Relaxed point defects in GaAlAs2 (I-42d)

Each is one defect in a periodic cell, named by the atoms that it adds and removes. Nearby atoms may have rearranged, and its site needn't be the most stable one. Unless it was free, the lattice is the bulk crystal's, which may come from another functional.

One As vacancy (Al12As23Ga12, charge +3), relaxed in r2SCAN:
47
Lattice="2.8357 -8.5072 -5.6766 2.8357 8.5072 -5.6766 8.5072 -2.8357 5.6766" pbc="T T T"
Ga 5.693 -2.856 -8.573
Al 8.814 -0.315 -8.192
Ga 5.374 3.142 -8.209
As 4.222 -4.235 -7.127
As 7.038 -1.45 -7.071
As 4.227 1.384 -7.08
Al 5.989 -5.359 -5.984
Ga 2.869 -2.781 -5.689
Ga 8.526 -2.845 -5.653
Al 5.686 0.027 -5.654
Al 5.643 5.657 -5.651
Al 11.335 -0.021 -5.648
Ga 8.494 2.814 -5.636
As 4.258 -1.393 -4.264
As 4.253 4.221 -4.266
As 12.736 -4.268 -4.239
As 7.101 -4.244 -4.187
As 9.909 -1.406 -4.249
As 7.094 1.413 -4.243
Al 11.308 -2.825 -2.858
Ga 2.825 0.026 -2.889
Al 11.311 2.825 -2.868
Ga 8.493 5.637 -2.864
Ga 8.566 -5.692 -2.849
Al 5.654 -2.787 -2.846
Ga 8.497 -0.001 -2.829
Al 5.688 2.831 -2.85
As 9.9 -9.887 -1.457
As 1.459 -1.443 -1.466
As 7.122 -7.053 -1.394
As 9.929 -4.252 -1.422
As 4.295 -4.226 -1.388
As 7.086 -1.418 -1.419
As 4.27 1.377 -1.436
As 9.921 1.416 -1.432
As 7.078 4.253 -1.417
Ga 11.048 5.37 -0.324
Al 8.498 -2.843 -0.027
Ga 5.716 0.012 -0.001
Ga 11.306 0.008 0.002
Al 8.491 2.814 -0.028
As 9.935 -7.061 1.364
As 7.088 -4.253 1.399
As 4.262 -1.419 1.37
As 9.914 -1.434 1.392
As 7.107 1.407 1.417
Al 8.531 -0.022 2.792

One As vacancy (Al12As23Ga12, charge -3), loosely relaxed in r2SCAN:
47
Lattice="2.8357 -8.5072 -5.6766 2.8357 8.5072 -5.6766 8.5072 -2.8357 5.6766" pbc="T T T"
Ga 5.995 2.466 -8.492
Ga 5.64 -2.87 -8.427
As 7.086 -1.248 -7.277
As 4.2 1.402 -7.071
As 4.324 -4.409 -6.962
Ga 8.449 -2.713 -5.785
Al 5.647 -0.038 -5.716
Ga 2.854 -2.943 -5.634
Ga 3.13 -8.435 -5.355
Al 5.73 -5.935 -5.439
As 7.13 -4.204 -4.309
As 9.938 -1.406 -4.295
As 7.097 1.415 -4.307
As 4.24 4.269 -4.266
As 12.742 -4.304 -4.236
As 4.272 -1.457 -4.246
Al 5.033 -7.714 -3.58
Ga 8.511 -0.003 -2.87
Al 5.683 2.838 -2.892
Ga 8.494 -5.663 -2.84
Al 5.69 -2.881 -2.829
Al 11.336 -2.867 -2.844
Ga 2.859 -0.034 -2.811
As 6.968 -7.114 -1.581
As 4.316 1.419 -1.454
As 9.955 -4.296 -1.383
As 4.249 -4.239 -1.385
As 7.126 -1.451 -1.421
As 1.4 -1.447 -1.424
As 9.903 1.431 -1.422
As 7.067 4.275 -1.443
As 9.986 -9.983 -1.309
Al 8.485 -8.458 -0.087
Ga 5.733 -5.656 -0.052
Al 8.533 -2.866 0.021
Al 2.862 -2.789 0.003
Ga 5.663 -0.049 -0.01
Ga 11.315 -0.005 0.01
Al 8.478 2.85 0.01
As 4.094 -1.226 1.448
As 7.1 1.382 1.429
As 10.008 -7.251 1.473
As 7.098 -4.255 1.451
As 9.918 -1.427 1.461
Al 8.574 -5.732 2.824
Ga 5.633 -2.723 2.844
Al 8.496 -0.03 2.915

One As vacancy (Al12As23Ga12, charge +1), relaxed in r2SCAN:
47
Lattice="2.8357 -8.5072 -5.6766 2.8357 8.5072 -5.6766 8.5072 -2.8357 5.6766" pbc="T T T"
Ga 5.707 -2.89 -8.458
As 7.106 -1.333 -7.177
As 4.297 1.41 -7.139
As 4.289 -4.336 -6.998
Ga 2.866 -2.83 -5.696
Ga 8.492 -2.81 -5.731
Al 5.686 0 -5.687
Al 11.301 -0.009 -5.696
Ga 2.862 2.844 -5.705
Ga 8.511 2.833 -5.657
Al 5.676 5.659 -5.657
Al 5.596 -5.827 -5.434
As 7.085 -4.245 -4.252
As 4.27 -1.413 -4.26
As 9.903 -1.415 -4.27
As 4.261 4.241 -4.254
As 12.747 -4.304 -4.2
As 7.065 1.427 -4.24
Al 5.613 -8.307 -2.99
Al 11.33 -2.81 -2.854
Ga 2.88 0.032 -2.85
Al 11.342 2.812 -2.855
Ga 8.466 5.671 -2.859
Ga 2.867 -5.617 -2.823
Ga 8.533 -5.635 -2.838
Al 5.699 -2.81 -2.841
Ga 8.503 0.012 -2.85
Al 5.642 2.832 -2.804
As 1.471 -1.448 -1.46
As 9.912 -9.899 -1.446
As 7.083 -7.059 -1.448
As 4.294 -4.229 -1.413
As 9.955 -4.237 -1.414
As 7.117 -1.413 -1.418
As 9.931 1.419 -1.427
As 7.084 4.251 -1.416
As 4.221 1.422 -1.339
Ga 11.106 5.401 -0.239
Al 8.531 -2.828 -0.004
Ga 5.703 -0.005 -0.012
Al 8.494 2.813 -0.012
As 9.946 -7.112 1.369
As 7.099 -4.24 1.413
As 4.223 -1.36 1.394
As 9.958 -1.414 1.408
As 7.103 1.414 1.44
Al 8.558 0.011 2.83

One As vacancy (Al12As23Ga12, charge -1), relaxed in r2SCAN:
47
Lattice="2.8357 -8.5072 -5.6766 2.8357 8.5072 -5.6766 8.5072 -2.8357 5.6766" pbc="T T T"
Ga 5.654 -2.772 -8.559
Al 8.228 0.313 -8.404
Ga 6.128 2.398 -8.432
As 4.217 -4.253 -7.168
As 7.056 -1.413 -7.069
As 4.265 1.386 -7.076
Ga 3.294 -8.022 -5.807
Al 5.299 -6.013 -5.79
Ga 8.4 -2.928 -5.658
Ga 2.865 2.849 -5.682
Al 5.627 -0.041 -5.64
Al 11.345 -0.038 -5.633
As 12.962 -4.026 -4.357
As 6.873 -4.456 -4.322
As 4.234 -1.509 -4.284
As 4.266 4.288 -4.255
As 9.868 -1.483 -4.238
As 7.071 1.411 -4.241
Ga 8.455 -5.687 -2.879
Al 11.385 -2.862 -2.854
Ga 2.856 -0.056 -2.906
Al 5.64 -2.919 -2.841
Ga 8.488 -0.011 -2.821
Al 5.657 2.848 -2.838
As 9.919 -9.861 -1.457
As 9.909 -4.283 -1.452
As 4.215 1.398 -1.465
As 7.056 -1.453 -1.428
As 1.445 -1.411 -1.45
As 9.939 1.425 -1.42
As 7.08 4.274 -1.422
As 7.102 -7.066 -1.348
As 4.256 -4.261 -1.343
Ga 11.281 -5.766 -0.018
Al 2.843 -2.774 0.013
Al 8.512 -2.846 -0.019
Ga 5.646 0.024 -0.027
Al 8.624 2.968 -0.015
Ga 5.706 -5.625 0.067
As 7.115 1.504 1.329
As 9.928 -1.417 1.396
As 10.086 -7.299 1.51
As 7.126 -4.234 1.482
As 4.118 -1.22 1.472
Al 8.6 -5.745 2.84
Ga 5.613 -2.745 2.843
Al 8.46 0.045 2.752

One As vacancy (Al12As23Ga12, charge -2, atomic moments summing to 0.4 μB), relaxed in r2SCAN:
47
Lattice="2.8357 -8.5072 -5.6766 2.8357 8.5072 -5.6766 8.5072 -2.8357 5.6766" pbc="T T T"
Ga 5.646 -2.818 -8.488
Ga 6.066 2.378 -8.462
As 7.094 -1.3 -7.193
As 4.22 1.389 -7.068
As 4.285 -4.362 -7.045
Ga 8.423 -2.817 -5.725
Al 5.639 -0.036 -5.684
Ga 3.223 -8.116 -5.592
Al 5.475 -6.076 -5.548
As 6.989 -4.348 -4.331
As 12.874 -4.144 -4.304
As 4.261 -1.488 -4.274
As 9.899 -1.444 -4.266
As 7.075 1.415 -4.269
As 4.247 4.281 -4.263
Al 5.304 -7.959 -3.043
Ga 8.482 -5.659 -2.866
Al 11.361 -2.868 -2.852
Ga 2.853 -0.06 -2.87
Al 5.654 2.843 -2.857
Al 5.669 -2.906 -2.841
Ga 8.496 -0.007 -2.843
As 4.249 1.393 -1.456
As 9.924 -9.91 -1.419
As 7.056 -7.069 -1.44
As 4.242 -4.26 -1.381
As 9.941 -4.293 -1.418
As 7.091 -1.457 -1.426
As 1.404 -1.413 -1.439
As 9.918 1.433 -1.425
As 7.07 4.279 -1.44
Al 8.501 -8.506 -0.018
Ga 11.332 -5.784 0.008
Ga 5.705 -5.63 0.014
Al 8.526 -2.859 -0.003
Al 2.832 -2.78 -0.015
Ga 5.66 -0.008 -0.023
Ga 11.333 0.006 0.003
Al 8.56 2.928 -0.004
As 9.919 -1.423 1.427
As 4.1 -1.228 1.44
As 7.114 1.457 1.372
As 10.056 -7.284 1.492
As 7.107 -4.243 1.462
Al 8.59 -5.741 2.83
Ga 5.606 -2.732 2.826
Al 8.476 0.016 2.83

One As vacancy (Al12As23Ga12, charge -4, atomic moments summing to 0.5 μB), relaxed in r2SCAN:
47
Lattice="2.8357 -8.5072 -5.6766 2.8357 8.5072 -5.6766 8.5072 -2.8357 5.6766" pbc="T T T"
Ga 5.618 -2.836 -8.455
As 7.119 -1.285 -7.238
As 4.252 1.431 -7.121
As 4.309 -4.39 -6.983
Ga 8.422 -2.785 -5.735
Al 5.647 -0.023 -5.736
Ga 3.282 -8.069 -5.278
Al 5.471 -6.097 -5.34
As 7.034 -4.297 -4.326
As 12.813 -4.209 -4.276
As 4.266 -1.453 -4.269
As 9.924 -1.426 -4.281
As 7.077 1.422 -4.29
As 4.244 4.273 -4.263
Al 5.316 -7.967 -3.322
Ga 3.238 -6.142 -3.102
Ga 8.466 -5.659 -2.854
Ga 8.512 0.004 -2.864
Al 5.648 2.828 -2.85
Al 5.672 -2.897 -2.839
Al 11.364 -2.862 -2.842
Ga 2.85 -0.049 -2.809
As 7.011 -7.112 -1.505
As 4.216 -4.289 -1.448
As 9.935 -4.275 -1.412
As 1.373 -1.384 -1.38
As 7.11 -1.445 -1.432
As 4.241 1.431 -1.407
As 9.915 1.44 -1.417
As 7.073 4.266 -1.436
As 9.951 -9.955 -1.347
Al 8.494 -8.469 -0.06
Ga 5.695 -5.64 -0.052
Ga 11.334 -5.77 0.01
Al 8.523 -2.854 0.015
Al 2.852 -2.808 -0.048
Ga 5.653 -0.029 -0.019
Ga 11.342 -0.019 -0.005
Al 8.52 2.89 0.029
As 7.091 -4.254 1.443
As 4.15 -1.315 1.434
As 7.099 1.415 1.409
As 9.972 -7.204 1.462
As 9.915 -1.42 1.454
Al 8.581 -5.693 2.836
Ga 5.646 -2.736 2.838
Al 8.473 -0.005 2.901

One Ga vacancy (Al12As24Ga11, charge -3), relaxed in r2SCAN:
47
Lattice="2.8357 -8.5072 -5.6766 2.8357 8.5072 -5.6766 8.5072 -2.8357 5.6766" pbc="T T T"
Ga 5.563 -2.811 -8.558
As 4.256 -4.309 -7.083
As 7.095 -1.416 -7.147
As 4.254 1.413 -7.119
Ga 2.838 -2.882 -5.677
Ga 8.514 -2.811 -5.696
Al 5.688 -0.005 -5.715
Ga 2.837 2.823 -5.667
Al 5.618 -5.745 -5.596
As 4.129 -7.21 -4.378
As 12.871 -4.154 -4.362
As 7.097 -4.251 -4.273
As 4.275 -1.421 -4.279
As 9.965 -1.412 -4.263
As 7.095 1.421 -4.254
As 4.252 4.272 -4.257
Al 5.62 -8.42 -2.918
Ga 2.933 -5.725 -2.899
Al 11.398 -2.921 -2.897
Ga 8.503 -5.681 -2.835
Al 5.678 -2.847 -2.843
Ga 2.787 -0.106 -2.79
Ga 8.545 0.003 -2.832
Al 5.66 2.847 -2.831
As 7.081 -7.1 -1.409
As 9.927 -4.251 -1.406
As 4.26 -4.247 -1.403
As 7.091 -1.415 -1.408
As 4.23 1.416 -1.429
As 9.94 1.448 -1.408
As 7.105 4.26 -1.425
As 10.025 -10.037 -1.31
As 1.314 -1.324 -1.313
Al 8.573 -8.553 -0.093
Al 2.778 -2.792 -0.089
Ga 5.704 -5.645 0.008
Al 8.507 -2.846 0.029
Ga 5.635 0.005 0.017
Al 8.554 2.898 0.071
As 9.919 -7.13 1.424
As 4.203 -1.429 1.41
As 7.096 1.42 1.407
As 7.097 -4.248 1.474
As 9.918 -1.426 1.455
Al 8.613 -5.636 2.883
Ga 5.704 -2.723 2.882
Al 8.414 -0.054 2.899

One Ga vacancy (Al12As24Ga11, charge -2, atomic moments summing to 0.5 μB), relaxed in r2SCAN:
47
Lattice="2.8357 -8.5072 -5.6766 2.8357 8.5072 -5.6766 8.5072 -2.8357 5.6766" pbc="T T T"
Ga 5.56 -2.793 -8.548
As 4.262 -4.294 -7.071
As 7.091 -1.416 -7.134
As 4.254 1.407 -7.123
Ga 8.508 -2.815 -5.693
Al 5.683 -0.005 -5.71
Ga 2.852 2.833 -5.69
Al 5.625 5.706 -5.667
Al 5.617 -5.735 -5.583
As 4.131 -7.22 -4.386
As 12.891 -4.149 -4.38
As 7.095 -4.251 -4.262
As 4.267 -1.422 -4.27
As 9.956 -1.426 -4.25
As 7.083 1.418 -4.249
As 4.233 4.266 -4.235
Al 5.613 -8.416 -2.894
Ga 2.925 -5.74 -2.892
Al 11.408 -2.927 -2.904
Ga 8.505 -5.681 -2.829
Al 5.673 -2.847 -2.834
Ga 2.824 -0.014 -2.833
Ga 8.53 -0.003 -2.834
Al 5.666 2.85 -2.824
As 10.037 -10.035 -1.357
As 7.097 -7.113 -1.4
As 4.23 -4.24 -1.407
As 9.932 -4.249 -1.414
As 1.389 -1.394 -1.431
As 7.087 -1.419 -1.407
As 4.24 1.431 -1.408
As 9.916 1.439 -1.401
As 7.104 4.257 -1.414
Al 8.577 -8.575 -0.039
Ga 5.681 -5.665 0.005
Ga 11.337 -5.705 -0.002
Al 8.512 -2.846 0.013
Ga 5.65 0.003 0.015
Al 8.552 2.902 0.083
As 9.932 -7.124 1.438
As 7.073 -4.242 1.442
As 4.218 -1.403 1.437
As 9.921 -1.403 1.425
As 7.093 1.42 1.416
Al 8.518 -5.667 2.843
Ga 5.694 -2.758 2.877
Al 8.457 -0.029 2.881

One Al vacancy (Al11As24Ga12, charge -3), loosely relaxed in r2SCAN:
47
Lattice="2.8357 -8.5072 -5.6766 2.8357 8.5072 -5.6766 8.5072 -2.8357 5.6766" pbc="T T T"
Ga 5.679 -0.005 -11.333
Ga 5.772 -2.79 -8.466
Al 8.449 -0.075 -8.465
Ga 5.577 2.784 -8.455
As 4.263 -4.244 -7.092
As 6.974 -1.299 -6.969
As 4.376 1.286 -6.961
Ga 8.467 -2.78 -5.76
Ga 2.888 2.778 -5.757
Al 5.674 -5.676 -5.676
Al 11.325 0.012 -5.673
Al 5.672 5.641 -5.684
Ga 2.901 -2.777 -5.602
Ga 8.432 2.778 -5.612
As 4.389 -1.281 -4.386
As 6.943 1.271 -4.406
As 7.087 -4.237 -4.262
As 9.922 -1.423 -4.257
As 4.253 4.231 -4.26
As 4.254 -7.085 -4.235
As 12.762 -4.251 -4.225
Al 5.591 -2.794 -2.899
Ga 2.899 -0.076 -2.896
Ga 8.45 0.08 -2.917
Al 5.743 2.775 -2.915
Ga 8.496 -5.659 -2.83
Al 11.389 -2.756 -2.786
Al 11.334 2.831 -2.837
As 7.088 -1.425 -1.452
As 9.929 -9.916 -1.413
As 7.068 -7.094 -1.425
As 4.254 -4.264 -1.433
As 9.94 -4.246 -1.415
As 1.421 -1.422 -1.419
As 4.255 1.426 -1.437
As 9.916 1.417 -1.417
As 7.09 4.238 -1.427
Al 8.51 -2.824 -0.017
Ga 5.671 -0.008 -0.03
Al 8.525 2.851 0.005
As 9.922 -7.08 1.415
As 7.092 -4.254 1.404
As 4.246 -1.417 1.417
As 9.934 -1.421 1.422
As 7.091 1.416 1.418
Ga 5.674 -2.842 2.833
Al 8.53 0.004 2.838

One Al vacancy (Al11As24Ga12, charge -2, atomic moments summing to 0.5 μB), relaxed in r2SCAN:
47
Lattice="2.8357 -8.5072 -5.6766 2.8357 8.5072 -5.6766 8.5072 -2.8357 5.6766" pbc="T T T"
Ga 5.675 -0.004 -11.335
Ga 5.691 -2.837 -8.514
Al 8.492 0.006 -8.507
Ga 5.605 2.816 -8.475
As 4.238 -4.235 -7.082
As 7.058 -1.392 -7.105
As 4.374 1.303 -7.031
Al 5.679 -5.668 -5.697
Ga 8.472 -2.802 -5.67
Al 11.321 0.003 -5.672
Ga 2.9 2.768 -5.731
Al 5.668 5.644 -5.683
Ga 2.888 -2.767 -5.581
Ga 8.433 2.789 -5.581
As 4.397 -1.296 -4.386
As 6.953 1.264 -4.406
As 4.251 -7.063 -4.252
As 4.269 4.215 -4.254
As 7.06 -4.238 -4.242
As 12.741 -4.246 -4.234
As 9.906 -1.405 -4.238
Al 5.573 -2.787 -2.876
Ga 2.907 -0.089 -2.898
Ga 8.446 0.093 -2.891
Al 5.747 2.757 -2.904
Ga 8.497 -5.651 -2.823
Al 11.369 -2.771 -2.801
Al 11.34 2.834 -2.83
Ga 8.507 5.664 -2.836
As 9.927 -9.916 -1.413
As 7.068 -7.071 -1.403
As 4.259 -4.272 -1.412
As 9.945 -4.245 -1.415
As 1.422 -1.416 -1.41
As 7.086 -1.422 -1.449
As 4.254 1.416 -1.444
As 9.93 1.411 -1.408
As 7.069 4.246 -1.422
Al 8.514 -2.819 -0.018
Ga 5.675 -0.004 -0.028
Al 8.517 2.84 0.004
As 9.91 -7.083 1.411
As 7.101 -4.245 1.415
As 4.25 -1.418 1.417
As 9.952 -1.428 1.424
As 7.085 1.422 1.426
Al 8.53 -0.002 2.832

One interstitial As atom (Al12As25Ga12, charge +1), relaxed in r2SCAN:
49
Lattice="2.8357 -8.5072 -5.6766 2.8357 8.5072 -5.6766 8.5072 -2.8357 5.6766" pbc="T T T"
Ga 5.702 -2.739 -8.567
As 4.301 -4.182 -7.092
As 7.136 -1.34 -7.122
As 4.266 1.441 -7.104
Al 5.829 -5.514 -5.746
Ga 2.878 -2.776 -5.66
Ga 8.547 -2.736 -5.677
Al 5.728 0.054 -5.704
Ga 13.216 -2.881 -5.607
As 4.346 -1.38 -4.292
As 7.1 1.48 -4.259
As 4.25 4.299 -4.299
As 7.19 -4.159 -4.245
As 9.929 -1.324 -4.228
As 4.588 -6.843 -4.143
As 12.325 -4.435 -4.053
Ga 2.987 0.108 -2.934
Al 5.676 2.9 -2.874
Ga 8.472 5.679 -2.857
Al 5.831 -8.462 -2.768
Ga 2.856 -5.643 -2.823
Ga 8.55 -5.624 -2.815
Al 5.726 -2.799 -2.841
Ga 8.489 0.068 -2.826
Al 11.336 2.891 -2.783
Al 11.197 -2.758 -2.715
As 1.701 -1.451 -1.566
As 9.77 -9.755 -1.481
As 7.164 -7.012 -1.351
As 4.361 -4.282 -1.436
As 7.108 -1.383 -1.401
As 4.32 1.473 -1.427
As 9.911 1.47 -1.39
As 7.06 4.296 -1.418
As 9.874 -4.216 -1.308
Ga 5.725 -5.646 0.032
Al 2.942 -2.907 -0.042
Ga 5.65 -0.024 0.004
Ga 11.344 0.038 -0.015
Al 8.327 2.735 -0.025
Al 8.512 -8.373 0.094
Al 8.479 -2.786 0.064
As 1.208 -0.533 0.647
As 4.258 -1.44 1.404
As 9.952 -1.378 1.428
As 9.987 -7.001 1.486
As 7.105 -4.215 1.482
As 7.023 1.342 1.471
Al 8.585 0.04 2.865

One interstitial As atom (Al12As25Ga12, charge +3), relaxed in r2SCAN:
49
Lattice="2.8357 -8.5072 -5.6766 2.8357 8.5072 -5.6766 8.5072 -2.8357 5.6766" pbc="T T T"
Ga 5.624 2.902 -8.475
Ga 5.588 -2.993 -8.334
As 7.117 -1.371 -7.085
As 4.26 1.485 -7.072
As 4.148 -4.31 -6.964
Al 5.731 -5.656 -5.674
Ga 8.563 -2.838 -5.678
Al 5.659 0.076 -5.67
As 4.215 -7.058 -4.261
As 7.087 -4.19 -4.261
As 4.261 -1.355 -4.251
As 9.93 -1.381 -4.266
As 7.114 1.456 -4.272
As 4.267 4.3 -4.274
As 4.147 7.215 -4.263
As 12.771 -4.247 -4.224
Al 5.693 -2.756 -2.863
Ga 8.496 0.015 -2.853
Ga 2.883 0.106 -2.856
Ga 8.556 -5.544 -2.848
Al 11.352 -2.739 -2.803
Al 5.729 2.873 -2.846
Al 11.284 2.859 -2.839
Al 5.81 -8.348 -2.718
As 9.765 -9.756 -1.525
As 4.324 -4.24 -1.478
As 7.163 -6.921 -1.367
As 9.955 -4.167 -1.409
As 7.09 -1.373 -1.417
As 1.39 -1.34 -1.45
As 9.912 1.429 -1.442
As 4.283 1.496 -1.441
As 7.119 4.285 -1.425
Ga 11.157 -11.147 -0.212
Al 2.921 -2.849 -0.119
Ga 5.721 0.107 -0.053
Al 8.524 2.833 -0.056
Ga 5.683 -5.593 0.037
Ga 11.317 -5.573 0.041
Al 8.52 -2.763 -0.008
Ga 11.307 0.045 -0.021
Al 8.478 -8.401 0.05
As 9.933 -7.009 1.448
As 7.104 -4.168 1.423
As 9.925 -1.358 1.431
As 4.246 -1.312 1.384
As 7.09 1.512 1.421
Ga 5.625 -2.818 2.804
Al 8.49 0.061 2.789

One interstitial As atom (Al12As25Ga12, charge -1), loosely relaxed in r2SCAN:
49
Lattice="2.8357 -8.5072 -5.6766 2.8357 8.5072 -5.6766 8.5072 -2.8357 5.6766" pbc="T T T"
Ga 5.651 -2.858 -8.487
Ga 5.464 3.055 -8.276
As 4.233 -4.282 -7.066
As 7.079 -1.382 -7.125
As 4.175 1.405 -7.047
Al 5.66 -5.704 -5.659
Ga 2.852 -2.817 -5.672
Ga 8.553 -2.778 -5.71
Al 5.673 0.011 -5.683
Al 5.599 5.821 -5.572
As 4.681 -7.938 -5.092
As 7.148 -4.202 -4.324
As 4.264 -1.409 -4.255
As 9.95 -1.383 -4.267
As 7.113 1.435 -4.302
As 4.23 4.267 -4.251
As 12.67 -4.33 -4.235
As 4.699 -6.176 -3.372
Ga 8.503 -5.665 -2.857
Al 5.652 -2.882 -2.856
Ga 8.485 -0.006 -2.853
Al 5.713 2.847 -2.888
Al 11.283 2.751 -2.938
Al 5.648 -8.43 -2.835
Al 11.309 -2.835 -2.847
Ga 2.829 -0.004 -2.82
As 1.359 -1.55 -1.553
As 9.873 -9.942 -1.455
As 4.309 1.456 -1.473
As 7.105 4.267 -1.45
As 7.156 -7.111 -1.389
As 9.918 -4.251 -1.416
As 7.075 -1.44 -1.442
As 9.89 1.408 -1.425
As 4.202 -4.074 -1.247
Ga 11.12 5.461 -0.164
Ga 5.681 -5.655 -0.063
Al 8.556 -8.517 0.003
Al 8.499 -2.835 -0.01
Ga 5.644 -0.023 -0.021
Ga 11.286 0.004 0.034
Al 8.441 2.798 -0.015
As 9.92 -7.087 1.386
As 7.097 -4.273 1.388
As 9.892 -1.426 1.446
As 7.066 1.38 1.416
As 4.275 -1.397 1.506
Ga 5.694 -2.865 2.775
Al 8.486 -0.013 2.857

One interstitial As atom (Al12As25Ga12, charge -3), loosely relaxed in r2SCAN:
49
Lattice="2.8357 -8.5072 -5.6766 2.8357 8.5072 -5.6766 8.5072 -2.8357 5.6766" pbc="T T T"
Ga 5.697 -2.836 -8.579
Ga 5.633 2.813 -8.555
As 4.27 -4.251 -7.174
As 7.116 -1.41 -7.146
As 4.207 1.394 -7.146
Al 5.664 -5.754 -5.796
Ga 8.523 -2.881 -5.732
Al 5.672 0.004 -5.737
Al 5.713 5.647 -5.657
Ga 8.456 2.882 -5.635
As 7.003 -4.292 -4.403
As 4.265 -1.492 -4.396
As 4.245 -7.117 -4.305
As 12.728 -4.328 -4.333
As 9.932 -1.43 -4.332
As 7.05 1.416 -4.264
As 4.273 4.213 -4.279
As 9.695 -6.665 -3.76
Al 5.585 -2.952 -3.068
Al 5.71 -8.497 -2.881
Al 11.321 -2.876 -2.908
Ga 8.459 -0.071 -2.853
Al 5.658 2.807 -2.812
Ga 8.526 5.623 -2.803
Ga 3.161 -0.186 -2.685
Ga 8.25 -5.308 -2.597
As 6.918 -1.606 -1.696
As 10.024 1.496 -1.606
As 9.962 -9.904 -1.465
As 4.222 -4.272 -1.476
As 7.006 -7.035 -1.371
As 1.483 -1.476 -1.413
As 7.137 4.147 -1.384
As 9.849 -4.021 -1.306
As 4.424 1.338 -1.293
Ga 11.307 -5.632 -0.164
Al 8.508 -8.499 -0.071
Ga 11.206 -0.072 0.039
Al 8.536 -2.472 0.088
Al 8.427 2.541 0.097
Ga 5.943 0.131 0.243
As 8.367 -0.043 0.324
As 9.967 -7.077 1.305
As 7.14 -4.149 1.35
As 4.33 -1.419 1.424
As 10.242 -1.606 1.798
Al 8.591 -5.602 2.692
Al 8.504 0.063 2.727
Ga 8.5 -2.881 5.623

One interstitial As atom (Al12As25Ga12, charge +2, atomic moments summing to 0.5 μB), relaxed in r2SCAN:
49
Lattice="2.8357 -8.5072 -5.6766 2.8357 8.5072 -5.6766 8.5072 -2.8357 5.6766" pbc="T T T"
Ga 5.623 2.885 -8.496
Al 8.551 0.082 -8.355
Ga 5.642 -2.918 -8.266
As 4.167 -4.311 -6.989
As 4.286 1.487 -7.032
As 7.119 -1.39 -6.911
Al 5.724 -5.668 -5.676
Ga 8.563 -2.835 -5.568
Al 5.681 0.082 -5.596
Al 11.309 0.059 -5.648
As 4.22 -7.067 -4.275
As 4.26 -1.373 -4.264
As 4.281 4.338 -4.251
As 4.159 7.217 -4.257
As 7.087 -4.239 -4.224
As 12.8 -4.23 -4.207
As 9.961 -1.378 -4.205
As 7.123 1.498 -4.233
Al 5.682 -2.775 -2.861
Ga 2.868 0.109 -2.941
Ga 8.54 -5.605 -2.823
Al 11.386 -2.749 -2.768
Ga 8.514 0.05 -2.832
Al 5.729 2.91 -2.815
As 1.405 -1.338 -1.627
As 9.793 -9.791 -1.527
As 4.279 -4.225 -1.477
As 4.261 1.488 -1.47
As 7.122 -6.979 -1.367
As 9.949 -4.193 -1.411
As 7.085 -1.364 -1.436
As 9.94 1.485 -1.449
As 7.112 4.318 -1.382
Al 2.85 -2.773 -0.168
Ga 5.698 0.105 -0.061
Ga 5.658 -5.589 0.004
Ga 11.317 -5.606 0.031
Al 8.517 -2.756 -0.031
Ga 11.33 0.099 -0.022
Al 8.542 2.863 -0.033
As 9.916 -7.052 1.413
As 7.072 -4.157 1.378
As 4.226 -1.309 1.38
As 9.925 -1.321 1.38
As 7.092 1.503 1.406
Al 8.451 -5.632 2.744
Ga 5.611 -2.811 2.797
Al 8.49 0.057 2.782
Ga 8.413 -2.707 5.394

One interstitial Ga atom (Al12As24Ga13, charge +3), relaxed in r2SCAN:
49
Lattice="2.8357 -8.5072 -5.6766 2.8357 8.5072 -5.6766 8.5072 -2.8357 5.6766" pbc="T T T"
Ga 5.677 -2.825 -8.508
Al 8.482 -0.004 -8.524
As 4.279 -4.234 -7.079
As 7.087 -1.417 -7.099
As 4.282 1.402 -7.122
Ga 2.831 -8.48 -5.66
Al 5.65 -5.679 -5.666
Ga 2.836 -2.866 -5.667
Ga 8.504 -2.818 -5.706
Al 5.684 -0.005 -5.703
Ga 2.991 2.84 -5.681
As 4.254 -7.087 -4.254
As 7.104 -4.253 -4.289
As 4.258 -1.416 -4.286
As 9.948 -1.447 -4.288
As 7.065 1.441 -4.293
As 12.787 -4.233 -4.232
As 4.273 4.283 -4.233
Ga 8.513 0.004 -3.005
Al 5.603 -2.919 -2.923
Al 11.354 -2.826 -2.85
Al 5.685 2.844 -2.855
Ga 2.859 -5.669 -2.842
Ga 8.396 -5.572 -2.719
Ga 2.924 -0.118 -2.736
As 9.906 -9.945 -1.407
As 7.08 -7.123 -1.418
As 4.254 -4.25 -1.41
As 9.971 -4.262 -1.422
As 1.391 -1.425 -1.386
As 7.075 -1.432 -1.443
As 9.938 1.436 -1.432
As 4.241 1.457 -1.436
As 7.071 4.271 -1.44
Al 8.516 -8.507 -0.005
Ga 5.673 -5.681 -0.031
Al 8.502 -2.949 0.003
Al 2.845 -2.84 -0.005
Ga 5.534 -0.011 0.001
Ga 8.516 0 -0.011
Al 8.518 2.968 -0.007
As 9.934 -7.113 1.422
As 7.05 -4.277 1.432
As 4.229 -1.438 1.445
As 9.94 -1.421 1.432
As 7.095 1.427 1.414
Al 8.586 -5.612 2.752
Ga 5.668 -2.83 2.84
Al 8.512 -0.001 2.955
